Tetragonal BaAl2Zn2 from first principles

This crystal was modelled from BaAl2Sn2 (I4/mmm; itself a constructed crystal) by replacing Sn by Zn.

PBEsol: plane-wave DFT (our DFT code), gave the structure
HSE06: hybrid DFT (our DFT code), relaxed for itself

Computing times, on virtual CPUs of a shared AMD EPYC server
Method | k-points | One run
PBEsol (our DFT code) | 8×8×8 | 19 s on 1 CPU
TM (VASP) | 8×8×8 | not given
r2SCAN (our DFT code) | 8×8×8 | 24 s on 1 CPU
HSE06 (our DFT code) | 7×7×7 | 34 s on 4 CPUs
One run is the wall time to compute the 5-atom cell from scratch, at fixed geometry with those k-points, plus any analysis of its bands, orbitals and charges, which differs between methods.

The plasma energy is the unscreened one, from the bands' slopes on the Fermi surface, which was sampled on a fine grid of its own, and not on the k-mesh. It is not the plasmon's energy, which is shifted by transitions between bands. Among metals that have been measured, Drude fits to optical data mostly come within 10% of such values for simple and noble metals. They are up to about 40% lower for transition metals and their compounds, and lower still for strongly correlated ones. The mean over directions is a root mean square. The resistivity is only the part that phonons cause in a perfect, ordered crystal, by the Boltzmann equation with harmonic phonons and no thermal expansion. In tests, half of 74 compounds measured 1.1 to 2 times r2SCAN's value, or 1.2 to 2.1 times PBEsol's, in part from their defects. A quarter measured more, carbides often several times as much, and a few about a third less than was computed. The mean over directions is the inverse of the mean conductivity, and is near a polycrystal's value. HSE06 tends to make a metal's bands too wide and its moments too large, so a GGA is often nearer to measurement.

data_BaAl2Zn2
_symmetry_space_group_name_H-M 'I4/mmm'
_symmetry_Int_Tables_number 139
_cell_length_a 4.345
_cell_length_b 4.345
_cell_length_c 11.405
_cell_angle_alpha 90
_cell_angle_beta 90
_cell_angle_gamma 90
loop_
_atom_site_label
_atom_site_fract_x
_atom_site_fract_y
_atom_site_fract_z
Al1 0 0.5 0.25
Zn1 0 0 0.382
Ba1 0 0 0

Property | PBEsol | HSE06
Formation energy (eV/atom) | −0.254 | −0.251
Volume per atom (Å³) | 21.53 | 22.64
Resistivity from phonons at 300 K (mean over directions), in μΩ cm | 18.0 | n/a
Drude plasma energy (mean over directions), in eV | 5.33 | n/a

It has no band gap in PBEsol. It has none in HSE06 either. rSCAN in the program VASP has no result, as it relaxes the parent to another structure. The hybrid HISS+SOC in our DFT code has no result, as it relaxes the parent to another structure.

At 0 K, PBEsol finds no imaginary vibration in a supercell of 135 atoms.